Relaxed structures: Fm-3m Au(110) on C2/c PrNbO4(010)

7 cells of Au(110) on 3 of PrNbO4(010), with [1-1-1] along [100]; the film is strained by +3.8% and −1.8% in the plane and −1.1% along its normal. The learned potential PET-MAD placed the film on the substrate, for up to three pairs of terminations. DFT then relaxed up to 6 Å on each side of the interface, with the rest of the substrate held and the rest of the film rigid, and the same atoms of each slab alone.

The interface (Au56Nb24O96Pr24), relaxed in r2SCAN+rVV10:
200
Lattice="-4.8233 5.4778 0 -10.7467 -5.4778 0 0 0 48" pbc="T T F"
O -10.426 -4.409 7.055
O -13.297 -1.049 7.054
O -8.107 -1.049 7.054
O -2.917 -1.049 7.054
O -10.059 1.069 7.055
O -4.869 1.069 7.055
Pr -11.864 -2.734 7.93
Pr -6.674 -2.734 7.93
Pr -6.308 2.744 7.93
Nb -14.275 0.007 8.172
Nb -9.085 0.007 8.172
Nb -3.895 0.007 8.172
O -10.306 -1.263 8.977
O -5.116 -1.263 8.977
O -13.045 1.27 8.978
O -7.855 1.27 8.978
O -2.665 1.27 8.978
O -4.75 4.215 8.977
O -10.895 -4.149 9.776
O -12.824 -1.324 9.776
O -7.634 -1.324 9.776
O -10.528 1.328 9.776
O -5.338 1.328 9.776
O -7.267 4.154 9.776
Nb -11.677 0.003 10.558
Nb -6.487 0.003 10.558
Nb -1.297 0.003 10.558
Pr -9.264 -2.735 10.869
Pr -8.897 2.743 10.869
Pr -3.707 2.743 10.869
O -10.498 -0.818 11.727
O -5.308 -0.818 11.727
O -12.862 0.819 11.725
O -7.672 0.819 11.725
O -2.482 0.819 11.725
O -4.941 4.66 11.727
O -10.666 -3.567 12.773
O -13.056 -1.91 12.773
O -7.866 -1.91 12.773
O -10.299 1.91 12.773
O -5.109 1.91 12.773
O -7.499 3.568 12.773
Pr -14.272 0 13.66
Pr -9.082 0 13.66
Pr -3.893 0 13.66
Nb -11.861 -2.739 13.919
Nb -6.671 -2.739 13.919
Nb -6.304 2.739 13.919
O -10.753 -1.425 14.754
O -5.563 -1.425 14.754
O -12.602 1.425 14.754
O -7.412 1.425 14.754
O -2.222 1.425 14.754
O -5.196 4.053 14.754
O -10.374 -4.053 15.5
O -13.348 -1.425 15.5
O -8.158 -1.425 15.5
O -2.968 -1.425 15.5
O -10.007 1.425 15.5
O -4.817 1.425 15.5
Nb -9.266 -2.739 16.335
Nb -8.899 2.739 16.335
Nb -3.709 2.739 16.335
Pr -11.677 0 16.594
Pr -6.487 0 16.594
Pr -1.297 0 16.594
O -8.071 -3.567 17.481
O -10.461 -1.91 17.481
O -5.271 -1.91 17.481
O -7.704 1.91 17.481
O -2.514 1.91 17.481
O -4.904 3.568 17.481
O -10.644 -4.649 18.462
O -13.078 -0.829 18.462
O -7.888 -0.829 18.462
O -2.698 -0.829 18.462
O -10.277 0.829 18.462
O -5.087 0.829 18.462
Pr -11.861 -2.739 19.349
Pr -6.671 -2.739 19.349
Pr -6.304 2.739 19.349
Nb -14.272 0 19.608
Nb -9.082 0 19.608
Nb -3.893 0 19.608
O -8.341 -4.164 20.443
O -10.19 -1.314 20.443
O -5 -1.314 20.443
O -7.975 1.314 20.443
O -2.785 1.314 20.443
O -4.634 4.164 20.443
O -10.936 -4.164 21.189
O -12.785 -1.314 21.189
O -7.595 -1.314 21.189
O -10.57 1.314 21.189
O -5.38 1.314 21.189
O -7.229 4.164 21.189
Nb -11.677 0 22.024
Nb -6.487 0 22.024
Nb -1.297 0 22.024
Pr -9.266 -2.739 22.283
Pr -8.899 2.739 22.283
Pr -3.709 2.739 22.283
O -10.483 -0.829 23.17
O -5.293 -0.829 23.17
O -12.872 0.829 23.17
O -7.682 0.829 23.17
O -2.492 0.829 23.17
O -4.926 4.649 23.17
O -10.686 -3.568 24.147
O -13.043 -1.898 24.145
O -7.86 -1.91 24.189
O -10.314 1.904 24.175
O -5.114 1.906 24.187
O -7.496 3.567 24.188
Pr -14.281 0.004 25.038
Pr -9.073 0.005 25.057
Pr -3.898 -0.005 25.057
Nb -11.864 -2.73 25.31
Nb -6.673 -2.749 25.336
Nb -6.302 2.737 25.337
O -10.663 -1.456 26.119
O -5.517 -1.448 26.139
O -7.449 1.434 26.142
O -2.319 1.472 26.111
O -5.151 4.04 26.141
O -12.681 1.455 26.151
O -10.545 -4.031 26.848
O -13.188 -1.41 26.84
O -10.127 1.407 26.901
O -8.075 -1.422 26.968
O -2.891 -1.419 26.955
O -4.897 1.432 26.962
Nb -9.375 -2.696 27.637
Nb -3.616 2.735 27.642
Nb -8.923 2.721 27.697
Pr -6.456 -0.011 28.017
Pr -1.296 -0.024 28.012
Pr -11.725 0.064 28.023
O -8.478 -3.806 28.822
O -5.182 -1.861 28.835
O -10.421 -1.756 28.804
O -7.895 1.705 28.827
O -2.552 1.84 28.79
O -4.521 3.865 28.804
Au -11.773 -2.313 30.94
Au -4.898 0.139 30.93
Au -2.152 -0.671 31.004
Au -7.774 0.735 30.992
Au -10.642 1.472 30.995
Au -3.979 4.04 31.026
Au -8.681 -3.181 31.063
Au -10.848 -4.605 32.247
Au -6.773 -1.537 32.256
Au -9.721 -0.841 32.253
Au -12.636 -0.042 32.287
Au -2.987 1.689 32.306
Au -5.925 2.427 32.282
Au -8.797 3.157 32.317
Au -8.795 -3.125 33.795
Au -11.714 -2.315 33.788
Au -2.004 -0.723 33.82
Au -4.899 0.056 33.794
Au -7.825 0.813 33.798
Au -10.73 1.588 33.808
Au -3.942 4.007 33.782
Au -10.786 -4.64 35.195
Au -6.851 -1.52 35.186
Au -9.771 -0.752 35.183
Au -12.69 0.029 35.192
Au -2.958 1.628 35.188
Au -5.865 2.391 35.18
Au -8.782 3.173 35.19
Au -8.825 -3.086 36.656
Au -11.738 -2.304 36.656
Au -1.995 -0.738 36.656
Au -4.908 0.044 36.656
Au -7.821 0.827 36.656
Au -10.735 1.609 36.656
Au -3.905 3.957 36.656
Au -10.782 -4.655 38.054
Au -6.866 -1.525 38.054
Au -9.779 -0.742 38.054
Au -12.692 0.041 38.054
Au -2.949 1.606 38.054
Au -5.862 2.388 38.054
Au -8.776 3.171 38.054
Au -8.822 -3.092 39.624
Au -11.736 -2.309 39.624
Au -1.992 -0.744 39.624
Au -4.906 0.038 39.624
Au -7.819 0.821 39.624
Au -10.732 1.603 39.624
Au -3.902 3.951 39.624
Au -10.779 -4.658 40.865
Au -6.862 -1.527 40.865
Au -9.775 -0.745 40.865
Au -12.689 0.038 40.865
Au -2.945 1.603 40.865
Au -5.859 2.385 40.865
Au -8.772 3.168 40.865

The strained slab of Fm-3m Au(110) alone (Au56), relaxed in r2SCAN+rVV10:
56
Lattice="-4.8233 5.4778 0 -10.7467 -5.4778 0 0 0 23.04" pbc="T T F"
Au -8.835 -3.079 6.572
Au -11.735 -2.294 6.571
Au -2.001 -0.728 6.57
Au -4.912 0.055 6.57
Au -7.823 0.84 6.569
Au -10.742 1.62 6.57
Au -3.908 3.97 6.571
Au -10.791 -4.643 7.83
Au -6.874 -1.51 7.821
Au -9.782 -0.724 7.825
Au -12.697 0.053 7.825
Au -2.954 1.622 7.822
Au -5.867 2.404 7.823
Au -8.783 3.184 7.822
Au -8.833 -3.072 9.389
Au -11.747 -2.29 9.389
Au -2.005 -0.728 9.389
Au -4.915 0.056 9.387
Au -7.83 0.84 9.388
Au -10.744 1.623 9.388
Au -3.913 3.968 9.389
Au -10.793 -4.638 10.757
Au -6.876 -1.507 10.755
Au -9.79 -0.724 10.756
Au -12.703 0.058 10.756
Au -2.959 1.622 10.756
Au -5.873 2.403 10.756
Au -8.787 3.187 10.756
Au -8.837 -3.074 12.251
Au -11.75 -2.291 12.251
Au -2.007 -0.726 12.251
Au -4.92 0.057 12.251
Au -7.833 0.839 12.251
Au -10.747 1.622 12.251
Au -3.917 3.969 12.251
Au -10.794 -4.642 13.65
Au -6.878 -1.512 13.65
Au -9.791 -0.729 13.65
Au -12.704 0.053 13.65
Au -2.961 1.618 13.65
Au -5.874 2.401 13.65
Au -8.788 3.183 13.65
Au -8.834 -3.079 15.22
Au -11.747 -2.297 15.22
Au -2.004 -0.732 15.22
Au -4.917 0.051 15.22
Au -7.831 0.833 15.22
Au -10.744 1.616 15.22
Au -3.914 3.964 15.22
Au -10.791 -4.645 16.461
Au -6.874 -1.515 16.461
Au -9.787 -0.732 16.461
Au -12.701 0.05 16.461
Au -2.957 1.615 16.461
Au -5.871 2.398 16.461
Au -8.784 3.18 16.461
